Relaxed structures: Tc3Ti on amorphous Al2O3

The learned potential PET-MAD made the oxide and the electrode by melting and quenching. DFT then relaxed the atoms toward forces of 0.1 eV/Å.

A periodic stack of oxide and electrode (Al58O87Tc60Ti20), relaxed in r2SCAN:
225
Lattice="10.5 0 0 0 10.5 0 0 0 27.4104" pbc="T T T"
Al 1.778 6.074 0.016
Al 0.314 0.258 0.07
Al 2.416 9.12 0.108
O 8.286 2.298 0.187
O 0.164 6.557 0.443
O 5.808 6.587 0.503
Al 0.931 2.862 0.564
O 8.215 8.22 0.628
Al 7.756 10.021 0.601
O 3.721 10.075 0.563
O 8.398 5.662 0.656
O 2.718 2.395 0.778
Al 4.064 1.2 0.875
O 10.022 3.816 1.201
Al 4.487 5.645 1.189
O 1.078 9.289 1.252
O 0.227 1.34 1.548
O 2.86 6.175 1.545
Al 6.781 7.666 1.49
O 6.286 9.3 1.638
Al 9.833 5.483 1.8
Al 8.635 2.232 1.963
O 7.949 0.547 2.077
O 5.214 1.327 2.188
O 7.231 3.348 2.457
O 5.17 4.952 2.608
Al 6.335 0.01 2.913
O 0.544 6.034 2.985
Al 1.249 9.312 2.985
Al 7.083 5.046 3.108
O 6.823 6.931 3.111
Al 2.213 6.351 3.151
Al 5.849 2.559 3.307
Al 0.275 1.095 3.376
O 8.813 5.389 3.398
O 2.002 0.349 3.49
O 9.571 2.392 3.509
O 2.178 8.01 3.784
O 10.241 9.868 3.818
O 5.636 9.297 4.241
O 6.56 1.232 4.283
O 4.438 3.04 4.284
Al 4.574 4.842 4.308
O 2.775 5.148 4.272
Al 10.066 6.02 4.481
Al 6.224 7.648 4.622
O 6.44 4.456 4.675
Al 9.949 2.949 5.149
O 4.911 6.487 5.066
O 0.794 1.82 5.172
Al 2.013 0.589 5.261
O 10.469 7.542 5.276
O 0.211 4.59 5.399
Al 1.856 8.071 5.605
O 3.682 0.853 5.744
Al 9.969 9.315 5.65
Al 4.774 9.923 5.687
Al 7.29 1.122 5.889
O 8.401 2.621 5.92
Al 4.302 2.507 5.965
Al 1.958 4.835 5.954
O 1.241 9.685 5.999
O 8.483 10.295 5.955
O 3.665 8.63 6.112
Al 7.101 3.798 6.155
O 7.13 7.812 6.167
O 2.327 6.544 6.41
O 3.348 3.88 6.49
Al 4.058 6.97 6.54
O 5.952 2.512 6.605
O 6.127 10.377 6.736
O 7.638 5.152 7.016
Al 7.824 9.206 7.347
O 9.644 8.868 7.524
Al 7.007 6.675 7.621
O 5.165 6.693 7.853
Tc 2.941 4.013 8.623
Tc 5.454 0.162 8.713
Tc 5.494 2.49 9.005
Tc 7.838 4.321 9.016
Ti 0.334 4.952 9.132
Ti 0.137 9.107 9.187
Ti 1.918 2.038 9.37
Tc 5.269 5.073 9.469
Tc 9.581 2.687 9.652
Tc 8.403 7.293 9.659
Ti 4.662 7.665 9.668
Tc 3.251 10.36 9.883
Tc 6.791 9.248 10.116
Ti 7.874 1.02 10.255
Tc 2.719 6 10.297
Tc 3.867 3.428 10.931
Tc 0.35 0.814 11.037
Tc 6.609 3.48 11.044
Tc 9.002 5.005 10.998
Tc 0.232 6.805 11.021
Tc 2.238 8.486 11.036
Tc 1.198 3.902 11.204
Tc 6.692 6.891 11.329
Tc 9.663 9.279 11.35
Ti 5.242 0.89 11.376
Tc 4.714 5.581 11.995
Tc 4.518 8.759 11.969
Tc 2.869 1.483 12.128
Tc 9.232 2.712 12.174
Ti 7.149 9.499 12.687
Tc 2.306 6.324 12.767
Tc 8.609 7.034 12.84
Tc 7.23 1.794 13.052
Ti 7.3 4.681 13.187
Ti 1.82 10.003 13.333
Tc 0.367 7.93 13.37
Ti 0.732 2.171 13.489
Ti 4.945 2.88 13.515
Tc 2.598 4.019 13.559
Ti 10.372 5.012 13.624
Tc 5.973 7.444 13.916
Tc 4.736 0.052 13.963
Tc 9.67 10.467 14.025
Tc 3.456 8.159 14.28
Tc 4.742 5.391 14.554
Tc 7.179 0.259 14.929
Tc 2.84 1.686 14.898
Tc 9.06 2.884 15.022
Tc 8.511 8.359 15.005
Tc 8.12 5.706 15.245
Tc 2.074 6.141 15.394
Tc 6.641 3.358 15.46
Tc 0.572 0.794 15.837
Tc 0.97 3.61 15.781
Tc 0.839 8.518 15.775
Tc 2.966 9.849 16.084
Tc 3.673 3.873 16.244
Tc 4.91 1.4 16.328
Tc 10.219 6.201 16.402
Ti 5.856 9.252 16.423
Tc 4.178 7.159 16.519
Tc 6.146 5.589 16.77
Tc 9.022 9.802 16.964
Ti 7.656 1.403 17.167
Tc 7.744 7.377 17.366
Ti 8.732 4.162 17.642
Ti 2.487 1.966 17.658
Tc 10.288 2.097 17.781
Tc 5.815 3.381 17.899
Ti 1.227 4.987 17.936
Tc 2.157 7.567 17.939
Tc 0.968 10.103 18.067
Ti 9.81 7.817 18.477
Ti 3.701 9.454 18.57
Tc 5.538 0.927 18.69
Ti 4.266 4.973 18.679
Tc 5.295 7.476 18.719
Tc 6.93 9.517 18.802
Tc 9.308 0.369 19.242
Al 6.921 5.453 19.363
Tc 7.733 2.101 19.497
O 8.405 4.159 19.673
O 1.452 5.983 19.941
O 3.704 4.178 20.389
O 9.425 7.485 20.367
O 5.643 1.894 20.686
O 6.76 8.811 20.919
Al 2.828 5.556 21.051
O 7.356 5.858 21.091
Al 0.231 6.603 21.11
Al 6.21 0.131 21.258
Al 7.909 7.523 21.351
Al 4.937 8.033 21.428
Al 4.69 3.163 21.532
Al 8.455 4.482 21.458
O 4.569 9.816 21.823
O 3.498 6.977 21.88
O 9.992 5.188 21.978
O 0.799 7.551 22.448
O 2.06 5.028 22.549
O 3.676 2.054 22.575
O 8.167 3.255 22.573
O 6.985 0.613 22.69
O 5.193 4.341 22.691
O 5.878 7.403 22.918
Al 3.752 0.26 23.014
O 8.537 7.478 22.988
Al 2.271 6.828 23.313
Al 0.523 4.778 23.387
Al 7.634 1.946 23.52
Al 5.184 5.849 23.505
O 2.071 0.578 23.644
Al 2.281 2.373 23.675
O 0.695 3.081 23.873
Al 10.057 7.485 23.941
O 2.614 8.494 24.187
Al 7.28 7.509 24.285
O 0.748 6.19 24.449
O 3.678 6.207 24.417
O 10.281 9.247 24.368
O 4.656 0.332 24.569
O 8.996 1.3 24.571
Al 1.443 9.74 24.587
O 7.38 9.27 24.773
O 6.489 2.318 24.878
O 6.37 6.028 24.913
Al 4.789 2.022 25.026
O 3.255 2.895 25.066
Al 8.907 10.101 25.133
Al 10.078 2.568 25.214
O 8.861 7.209 25.409
Al 3.674 7.67 25.358
Al 5.879 9.862 25.504
O 9.394 4.059 25.678
O 5.12 8.381 25.82
O 1.509 10.017 26.305
O 0.505 1.879 26.536
Al 5.962 5.449 26.493
Al 6.729 2.202 26.72
O 6.657 0.336 26.781
Al 3.276 3.444 26.796
O 2.611 7.501 26.773
O 4.832 2.155 26.868
O 6.812 4.02 26.857
O 9.249 10.195 26.89
O 4.312 4.867 27.019
O 1.738 4.354 27.091
Al 9.123 7.04 27.106
Al 8.582 4.05 27.203

A periodic stack of oxide and electrode (Al58O87Tc60Ti20), relaxed in r2SCAN:
225
Lattice="10.5 0 0 0 10.5 0 0 0 26.5731" pbc="T T T"
O 10.088 0.545 0.134
O 7.396 2.166 0.448
O 2.504 9.569 0.38
O 2.776 1.52 0.576
O 7.187 7.239 0.56
Al 2.491 7.683 0.684
Al 0.649 9.707 0.801
O 4.405 7.742 0.932
Al 8.512 0.853 0.966
Al 7.217 3.912 1.181
O 0.611 2.903 1.333
O 5.376 3.321 1.286
Al 1.772 4.413 1.54
O 2.572 6.135 1.597
O 0.851 8.053 1.556
Al 2.821 0.394 1.955
O 0.286 5.115 2.279
O 6.738 5.35 2.265
O 1.119 0.132 2.408
Al 7.449 6.972 2.362
Al 10.05 3.525 2.548
O 8.331 3.622 2.526
O 8.864 0.579 2.623
Al 4.787 8.148 2.62
Al 4.352 3.166 2.74
Al 0.305 6.829 2.686
O 3.836 9.597 2.93
O 2.919 4.16 2.956
O 6.491 8.335 3.035
O 3.725 1.555 3.081
O 9.082 6.952 3.112
Al 2.97 5.905 3.285
Al 10.342 0.764 3.498
O 4.44 6.725 3.716
Al 7.125 4.328 3.807
O 10.411 2.547 3.99
O 1.588 6.777 3.951
Al 4.377 0.316 4.128
O 5.409 3.694 4.077
O 6.119 0.439 4.203
O 7.127 5.918 4.732
Al 6.795 9.31 4.725
O 7.796 2.966 4.878
Al 8.849 6.642 5.004
O 8.128 8.293 5.146
O 10.331 10.482 5.096
Al 5.542 6.646 5.192
Al 6.979 1.499 5.427
Al 9.465 3.299 5.35
O 9.584 5.034 5.366
O 5.417 8.417 5.495
Al 1.43 7.035 5.699
O 3.858 0.157 5.783
Al 4.902 3.706 5.811
O 10.286 7.617 5.769
Al 9.376 9.182 6.018
O 3.283 3.043 6.053
O 7.603 10.476 6.105
O 1.686 5.415 6.316
O 4.93 5.411 6.3
O 2.714 8.038 6.306
O 5.863 2.378 6.477
Al 0.169 0.8 6.674
O 9.723 2.257 6.714
Al 4.154 9.069 6.673
Al 3.455 1.458 7.016
O 1.762 0.925 7.288
Al 2.53 4.217 7.294
O 9.927 9.953 7.537
Tc 10.461 5.117 7.622
Tc 7.028 10.083 8.177
Tc 2.928 7.289 8.285
Ti 6.319 2.67 8.431
Ti 5.144 5.71 8.444
Tc 8.819 2.896 8.57
Tc 7.836 5.246 8.637
Tc 10.191 6.972 8.919
Tc 7.411 7.87 8.891
Tc 4.856 8.357 9.103
Tc 4.835 0.615 9.221
Tc 0.91 3.356 9.24
Ti 1.908 0.801 9.301
Tc 3.727 3.047 9.276
Ti 9.28 10.032 9.402
Ti 2.279 5.292 9.993
Tc 1.755 8.298 10.071
Ti 9.651 4.97 10.302
Tc 7.463 1.152 10.407
Tc 9.963 1.98 10.76
Tc 7.223 4.022 10.804
Tc 4.797 4.395 10.913
Tc 6.672 6.617 10.896
Tc 3.534 9.94 10.946
Tc 8.998 7.908 10.974
Tc 6.439 9.481 11.013
Ti 4.172 7.16 11.296
Tc 2.342 2.235 11.36
Ti 5.141 1.712 11.456
Tc 0.762 10.177 11.499
Tc 0.862 6.648 11.607
Tc 0.774 4.074 12.139
Tc 8.879 10.431 12.482
Tc 8.324 2.786 12.587
Tc 8.849 5.623 12.666
Tc 3.283 4.862 12.86
Tc 2.14 8.451 13.018
Ti 7.324 8.306 13.095
Tc 2.644 0.488 13.176
Tc 4.806 9.373 13.194
Tc 6.697 0.8 13.327
Tc 0.219 1.766 13.256
Tc 6.07 5.896 13.314
Tc 10.113 8.132 13.261
Tc 5.407 3.376 13.423
Tc 0.948 5.855 14.05
Tc 2.358 2.968 14.194
Ti 3.584 6.859 14.332
Tc 9.938 3.88 14.461
Tc 0.453 10.237 14.576
Ti 4.487 1.331 14.655
Tc 7.487 4.142 14.81
Tc 8.668 1.243 14.981
Ti 8.729 6.595 15.068
Tc 6.05 7.321 15.317
Tc 8.671 9.071 15.385
Tc 3.812 9.14 15.507
Tc 6.349 9.932 15.528
Ti 4.804 4.595 15.702
Ti 1.07 7.929 15.694
Tc 2.343 0.413 16.044
Tc 6.363 2.198 16.016
Tc 2.141 5.098 16.119
Ti 0.527 2.341 16.197
Tc 9.972 5.239 16.732
Tc 3.215 2.889 16.786
Tc 7.256 5.415 16.938
Tc 4.011 6.915 17.033
Tc 10.282 10.492 17.039
Tc 8.63 2.925 17.163
Tc 7.819 0.316 17.429
Tc 9.9 7.94 17.414
Ti 4.763 0.897 17.593
Ti 7.335 7.999 17.731
Tc 5.884 3.672 17.834
Tc 5.226 9.018 17.921
Tc 1.501 6.519 18.02
Ti 2.471 9.027 17.976
Ti 0.436 4.017 18.424
Al 1.921 1.257 18.496
Ti 3.527 4.822 18.501
O 5.02 1.447 19.541
O 2.118 10.12 19.489
O 7.963 8.01 19.63
O 7.714 0.431 19.654
Al 8.999 1.904 19.838
O 5.312 9.303 20.048
O 2.301 2.087 20.13
O 10.215 3.325 20.143
Al 8.86 9.551 20.145
O 10.134 0.53 20.198
O 4.436 4.117 20.298
Al 6.1 0.325 20.365
Al 3.987 2.398 20.547
Al 7.561 6.652 20.641
O 5.749 6.636 20.68
Al 0.902 9.941 20.709
O 10.292 8.574 20.904
O 7.466 4.834 21.049
Al 1.128 2.96 21.078
Al 4.738 8.034 21.084
Al 5.692 4.971 21.156
O 3.066 7.94 21.479
O 8.454 2.188 21.718
O 1.957 4.32 21.78
O 8.329 9.725 21.908
O 6.163 0.93 22.002
Al 8.45 3.885 22.219
O 8.129 7.109 22.241
O 4.084 2.469 22.352
O 1.423 10.084 22.417
Al 9.421 8.349 22.522
Al 3.477 4.139 22.642
O 0.862 2.279 22.664
O 5.558 8.377 22.7
Al 7.958 0.739 22.772
O 5.083 4.916 22.832
Al 1.996 8.383 22.757
O 9.875 4.541 23.05
O 0.445 7.681 23.315
Al 5.282 1.545 23.462
Al 0.948 3.872 23.498
Al 7.05 7.781 23.506
Al 0.766 0.806 23.555
O 7.607 4.008 23.822
O 9.557 0.474 23.91
Al 4.472 9.049 23.908
O 2.547 4.508 24.09
O 4.192 0.275 24.172
O 2.936 8.432 24.199
O 6.842 0.734 24.272
O 8.447 8.584 24.259
Al 5.983 4.668 24.413
O 6.797 6.425 24.668
Al 9.173 4.327 24.808
O 5.35 2.942 24.854
O 1.734 1.129 24.994
Al 0.461 7.301 25.043
O 0.166 3.369 25.132
O 5.646 8.662 25.224
O 9.68 6.101 25.304
Al 9.243 9.895 25.323
Al 2.992 5.259 25.602
O 4.735 5.628 25.63
Al 6.372 10.23 25.648
Al 3.222 0.421 25.787
O 1.956 6.709 25.807
O 0.063 8.811 25.834
Al 8.087 6.386 25.914
Al 5.539 7.154 26.238
Al 1.304 2.418 26.318
O 7.939 4.65 26.295
O 5.074 0.579 26.509
Al 5.654 2.237 26.489
O 7.851 10.025 26.515
O 2.406 3.958 26.568

A periodic stack of oxide and electrode (Al58O87Tc60Ti20), relaxed in r2SCAN:
225
Lattice="10.5 0 0 0 10.5 0 0 0 27.5209" pbc="T T T"
O 8.529 8.278 0.073
O 6.378 10.496 0.275
O 0.829 0.936 0.416
O 8.52 1.963 0.549
O 5.946 7.399 0.482
Al 6.644 5.827 0.635
Al 6.894 8.835 0.7
Al 9.604 7.069 0.792
Al 2.477 1.201 1.145
O 5.086 4.956 1.219
Al 3.539 5.994 1.169
Al 10.04 1.693 1.389
Al 2.081 8.648 1.428
Al 7.346 0.906 1.72
O 8.201 6.23 1.686
O 0.605 7.607 1.717
O 3.165 2.667 1.822
O 6.111 2.138 1.97
Al 4.866 3.299 2.106
O 2.288 5.162 2.219
O 3.359 7.587 2.154
O 2.38 10.252 2.225
O 7.273 9.538 2.299
O 9.032 0.976 2.688
O 0.61 2.431 2.707
Al 1.25 6.383 2.968
Al 2.338 3.41 3.27
O 10.244 5.652 3.443
Al 8.496 5.914 3.366
O 4.263 3.946 3.637
Al 7.226 8.912 3.944
Al 2.319 0.134 3.979
Al 10.143 1.413 3.972
Al 3.797 7.829 3.982
O 8.276 4.338 4.14
O 5.661 8.056 4.157
O 2.773 1.799 4.276
O 8.173 7.337 4.338
O 1.859 7.355 4.298
O 0.628 0.029 4.572
Al 10.139 4.299 4.635
O 1.49 4.263 4.722
O 3.383 9.453 4.691
O 7.801 10.208 4.95
Al 4.651 4.773 5.089
O 4.105 6.431 5.12
O 5.606 1.67 5.199
O 10.02 2.617 5.222
Al 3.986 1.932 5.581
O 6.243 5.246 5.692
Al 5.691 7.165 5.78
Al 7 0.935 5.888
Al 7.672 4.189 5.856
Al 1.293 7.414 5.967
O 10.136 8.117 6.015
Al 8.678 7.138 6.107
O 3.727 3.659 6.17
O 9.222 5.328 6.213
Al 0.237 9.809 6.198
O 7.851 2.49 6.42
Al 2.027 4.298 6.449
Al 3.488 9.553 6.567
O 4.856 8.488 6.713
O 1.797 8.97 6.74
O 3.384 0.779 6.751
O 7.149 7.683 6.768
O 1.577 5.981 6.914
O 10.141 0.632 7.097
Al 9.697 2.359 7.066
O 0.836 3.386 7.407
O 6.722 0.079 7.452
Al 6.164 8.903 7.931
Ti 10.051 5.074 8.306
Tc 4.143 3.829 8.357
Tc 3.963 0.969 8.813
Ti 2.571 6.054 8.758
Ti 6.568 1.449 8.881
Ti 2.027 3.097 9.138
Tc 1.543 9.16 9.226
Tc 10.291 0.719 9.279
Tc 8.559 3.237 9.432
Tc 5.014 6.535 9.447
Tc 7.827 6.185 9.532
Ti 8.771 9.043 9.649
Tc 6.295 4.225 9.655
Tc 4.289 8.852 9.893
Tc 10.389 7.128 9.991
Ti 2.568 0.452 10.697
Tc 4.576 2.523 10.667
Tc 1.222 5.024 10.83
Tc 6.543 8.229 10.815
Tc 5.823 0.355 10.881
Tc 8.293 0.806 10.867
Tc 3.892 4.982 10.926
Tc 0.107 2.376 10.987
Tc 2.304 7.543 10.963
Tc 9.298 4.886 11.199
Tc 0.011 9.594 11.318
Tc 6.571 5.543 11.907
Tc 2.404 3.131 12.046
Ti 7.537 3.136 12.046
Tc 8.602 7.437 11.959
Ti 4.559 6.921 12.348
Ti 0.378 6.846 12.736
Ti 4.954 9.529 12.727
Tc 7.715 9.58 12.84
Tc 2.351 8.915 12.947
Tc 1.389 0.996 12.98
Tc 9.319 1.117 13.129
Tc 3.973 1.23 13.087
Tc 4.741 3.779 13.089
Tc 0.089 3.562 13.369
Tc 2.499 5.721 13.406
Tc 6.653 1.456 13.677
Tc 8.712 5.276 13.697
Tc 0.013 9.434 13.964
Ti 6.779 7.378 14.138
Tc 2.317 3.142 14.684
Tc 6.636 4.204 14.73
Tc 4.104 7.954 14.814
Tc 5.814 10.117 15.048
Tc 8.675 2.705 15.068
Tc 0.498 5.442 15.126
Tc 9.297 7.582 15.079
Ti 4.177 5.433 15.226
Ti 2.688 10.332 15.166
Tc 0.347 1.318 15.324
Tc 1.661 7.673 15.324
Ti 4.577 2.209 15.507
Ti 8.359 10.158 15.504
Ti 8.518 5.473 16.397
Tc 6.153 7.701 16.522
Tc 6.862 1.895 16.647
Tc 0.281 3.586 16.643
Tc 0.144 9.606 16.664
Tc 5.902 4.623 17.044
Tc 2.192 1.412 17.07
Tc 4.483 10.113 17.098
Tc 3.112 4.04 17.172
Tc 3.427 7.139 17.318
Tc 0.512 6.935 17.418
Tc 8.627 7.791 17.697
Tc 7.315 10.035 17.656
Ti 9.511 1.147 17.946
Tc 4.653 2.284 17.871
Tc 8.408 3.468 17.903
Ti 2.228 9.3 18.123
Tc 7.109 6.163 18.563
Ti 5.409 8.4 18.611
Tc 1.262 3.337 18.749
Tc 2.174 5.703 18.864
Ti 9.926 5.237 18.994
O 9.658 0.771 19.999
Al 8.472 9.723 20.017
O 2.247 9.533 20.204
Al 8.235 2.019 20.341
O 10.121 8.936 20.409
O 6.762 5.844 20.681
O 2.95 6.305 20.693
O 4.697 1.207 20.838
O 6.908 3.241 20.784
Al 3.2 8.106 20.767
O 5.134 8.647 20.754
Al 0.67 10.334 20.789
O 7.352 0.447 20.896
O 1.351 1.687 20.938
O 9.563 5.839 20.919
Al 8.036 4.655 21.204
Al 3.056 1.689 21.317
Al 5.331 2.86 21.286
O 3.6 3.427 21.284
Al 6.445 7.427 21.299
Al 9.55 7.59 21.298
Al 5.753 10.358 21.329
O 9.216 3.162 21.418
O 7.932 8.331 21.361
Al 0.368 2.909 21.845
Al 2.773 4.927 21.785
O 1.083 4.531 22.227
O 2.997 8.008 22.591
O 0.835 9.99 22.587
O 0.054 7.33 22.776
Al 10.189 5.571 22.912
O 3.044 1.154 23.014
O 8.315 5.317 22.95
O 5.943 7.202 23.015
O 5.457 10.298 23.049
O 5.474 2.731 23.055
O 3.772 5.304 23.26
O 0.442 2.242 23.483
Al 4.196 7.031 23.543
Al 1.391 8.386 23.476
Al 1.491 0.669 23.765
Al 4.629 1.325 23.872
Al 7.148 6.186 24.01
Al 4.868 4.061 24.118
O 0.016 5.035 24.634
Al 5.596 9.376 24.591
O 5.997 5.16 24.751
O 1.962 9.585 24.79
O 3.91 2.819 24.912
O 1.774 7.068 24.883
Al 0.281 3.176 25.014
O 4.359 8.067 24.998
O 8.396 6.742 25.188
O 7.134 9.064 25.196
O 4.877 0.313 25.334
O 1.377 1.402 25.5
O 9.216 3.365 25.829
Al 8.62 8.501 25.791
O 10.031 9.5 25.789
Al 9.09 5.241 25.947
Al 2.807 8.09 25.92
Al 1.368 5.721 26.039
Al 2.721 2.461 26.084
O 1.65 3.885 26.11
Al 0.982 10.263 26.323
O 6.262 2.459 26.414
Al 5.359 1.077 26.841
Al 7.792 3.026 26.856
O 10.322 6.02 27.048
O 7.675 4.822 27.111
O 2.781 6.456 27.108
O 3.556 1.394 27.259
O 2.145 9.124 27.259

A periodic stack of oxide and electrode (Al58O87Tc60Ti20), relaxed in r2SCAN:
225
Lattice="10.5 0 0 0 10.5 0 0 0 26.9869" pbc="T T T"
O 8.42 2.063 0.472
Al 5.073 4.575 0.458
Al 7.878 6.077 0.485
O 5.628 2.823 0.609
O 6.104 5.922 0.795
O 4.85 0.127 0.942
O 3.353 4.818 0.903
O 3.975 7.905 0.985
Al 2.335 7 1.147
Al 3.191 9.601 1.159
Al 1.055 1.58 1.26
O 6.962 8.349 1.342
O 0.858 5.76 1.375
Al 8.733 0.451 1.506
Al 7.168 2.599 1.586
O 1.825 3.006 1.814
O 1.701 8.616 1.773
O 2.441 0.593 1.884
O 8.731 6.516 1.945
Al 5.462 7.444 1.909
O 9.39 9.373 2.141
O 10.137 1.34 2.306
O 7.184 0.916 2.357
Al 5.61 0.147 2.539
Al 2.286 4.62 2.473
O 7.235 3.969 2.6
Al 8.267 8.107 2.558
O 2.938 6.335 2.828
Al 10.141 5.807 2.902
Al 3.038 1.977 2.988
Al 0.449 8.919 2.987
O 5.277 9.005 3.076
O 3.631 3.66 3.36
O 5.991 6.584 3.443
O 4.645 1.204 3.57
O 10.315 7.418 3.662
O 0.857 4.784 3.789
Al 7.008 5.121 3.892
Al 0.12 1.212 3.965
O 1.769 1.728 4.212
O 7.815 8.272 4.301
O 0.283 10.005 4.349
O 8.644 5.683 4.431
Al 3.287 6.748 4.469
Al 6.009 8.378 4.585
Al 4.239 3.927 4.992
Al 9.139 7.289 5.038
O 2.122 7.953 5.017
O 5.98 4.319 5.224
O 9.499 1.435 5.275
Al 4.92 0.972 5.372
O 3.068 5.23 5.408
O 4.559 7.671 5.408
Al 1.305 4.696 5.54
O 6.01 9.934 5.552
O 3.412 0.068 5.765
O 3.809 2.462 5.849
Al 2.237 1.534 5.924
Al 3.369 8.878 6.038
Al 10.026 10.244 6.066
O 10.002 8.355 6.216
O 0.999 3.125 6.269
O 6.266 1.749 6.362
O 0.573 5.967 6.53
Al 1.095 7.633 6.467
Al 9.76 2.581 6.604
O 8.481 3.804 6.729
O 1.008 0.567 6.84
Al 6.702 3.496 6.837
Al 6.762 0.066 7.133
O 8.549 10.2 7.162
O 2.388 8.375 7.407
Tc 5.074 5.814 7.606
Tc 4.916 1.773 8.463
Ti 1.065 1.714 8.632
Tc 10.466 5.921 8.663
Tc 9.175 1.094 8.764
Ti 8.83 4.17 8.752
Ti 8.504 8.864 8.987
Tc 5.927 7.399 9.163
Ti 2.345 9.176 9.184
Tc 3.195 3.287 9.268
Tc 5.966 4.564 9.328
Tc 7.221 2.199 9.52
Ti 3.413 6.085 9.474
Tc 5.73 9.975 9.593
Tc 1.075 4.372 10.138
Tc 8.172 6.473 10.1
Tc 3.418 0.616 10.288
Tc 0.37 10.433 10.254
Tc 0.828 7.45 10.362
Tc 9.784 2.528 10.799
Tc 4.021 8.329 10.823
Tc 7.679 0.173 10.964
Ti 5.347 2.304 10.981
Tc 9.381 8.693 11.319
Tc 3.74 4.187 11.425
Tc 1.757 2.122 11.549
Ti 7.775 4.266 11.489
Tc 5.588 5.938 11.573
Tc 6.713 8.314 11.573
Tc 10.223 5.261 12.084
Ti 2.352 6.396 12.113
Ti 2.174 9.673 12.372
Ti 5.356 10.387 12.492
Tc 10.152 0.574 12.573
Tc 8.335 6.74 12.763
Tc 7.709 1.92 12.855
Tc 3.901 1.784 13.22
Tc 10.112 3.129 13.303
Tc 5.847 3.497 13.325
Tc 0.264 7.786 13.278
Tc 4.354 7.84 13.301
Tc 8.226 9.531 13.52
Ti 2.044 3.723 13.728
Tc 3.931 5.364 13.869
Tc 6.37 6.284 14.149
Tc 1.382 1.286 14.364
Ti 8.332 4.435 14.609
Tc 0.172 5.638 14.712
Tc 2.169 7.485 14.706
Tc 6.251 8.882 14.721
Tc 3.706 9.943 14.655
Ti 0.179 9.679 14.91
Tc 9.145 1.475 14.998
Ti 6.191 1.26 15.136
Tc 8.653 7.433 15.264
Tc 5.326 4.035 15.679
Ti 3.262 1.927 15.852
Tc 0.377 3.225 16.097
Tc 2.677 4.792 16.103
Ti 4.479 7.146 16.151
Tc 8.217 10.266 16.304
Tc 2.154 9.571 16.649
Tc 6.823 5.617 16.769
Tc 5.238 9.988 16.928
Ti 8.043 2.816 16.966
Tc 10.139 8.291 17.087
Ti 9.419 5.644 17.206
Tc 7.077 8.124 17.245
Tc 1.801 6.879 17.293
Ti 0.505 0.747 17.513
Tc 5.171 2.275 17.609
Tc 2.576 2.7 18.091
Tc 0.96 4.456 18.057
Tc 7.127 0.866 18.241
Ti 4.156 5.021 18.184
Tc 3.805 8.02 18.249
Tc 3.373 0.294 18.37
Tc 6.488 4.016 18.596
Tc 8.497 9.083 18.764
Tc 5.741 6.825 18.925
O 9.729 5.553 19.278
Al 10.277 7.27 19.534
O 0.242 0.251 19.604
O 7.957 1.343 20.269
O 3.034 10.22 20.407
Al 9.695 1.301 20.526
O 1.185 7.854 20.502
Al 1.344 9.638 20.462
Al 9.422 4.479 20.606
O 8.915 7.974 20.596
Al 3.808 1.389 20.718
O 10.345 2.961 20.734
O 7.616 4.08 20.669
O 5.224 2.55 20.976
O 6.319 6.886 21.095
Al 6.947 2.457 21.16
O 0.963 5.33 21.271
O 2.824 2.742 21.449
Al 1.343 3.603 21.519
Al 2.178 6.703 21.557
Al 7.585 8.115 21.74
O 3.534 5.387 21.777
O 3.644 7.847 21.765
Al 4.293 3.771 21.925
Al 7.367 5.511 21.991
O 9.697 0.637 22.149
O 9.125 5.214 22.208
Al 4.83 6.565 22.218
Al 3.275 9.506 22.348
O 1.478 9.861 22.265
O 4.28 0.495 22.406
O 7.195 9.613 22.417
O 5.853 4.758 22.464
O 6.949 1.784 22.884
Al 8.125 0.422 22.983
Al 0.195 5.544 23.099
O 0.904 3.861 23.215
O 7.603 6.996 23.158
O 1.416 6.884 23.276
Al 0.288 0.02 23.476
Al 5.237 1.491 23.498
O 4.557 3.11 23.616
O 5.106 6.465 24.039
O 3.366 8.863 24.095
O 1.247 1.365 24.305
Al 5.372 4.63 24.293
O 9.095 0.288 24.45
Al 0.611 2.975 24.658
Al 6.722 6.993 24.697
Al 1.834 7.928 24.688
O 10.047 5.561 24.767
O 0.861 9.408 24.83
O 7.042 4.931 24.961
O 5.128 0.726 25.147
O 9.377 2.839 25.056
Al 8.716 4.476 25.274
Al 4.46 9.506 25.296
O 5.982 8.636 25.486
Al 1.656 0.307 25.693
O 4.442 4.394 25.795
Al 9.1 1.208 25.99
O 1.266 4.024 25.974
O 7.898 7.237 26.096
O 1.673 6.936 26.247
O 3.011 9.864 26.371
O 3.058 2.025 26.465
Al 2.89 3.767 26.498
Al 0.388 5.57 26.484
Al 7.331 8.829 26.643
O 0.365 0.987 26.74
Al 4.693 1.468 26.76
O 9.115 4.948 26.935
O 8.302 10.235 26.86
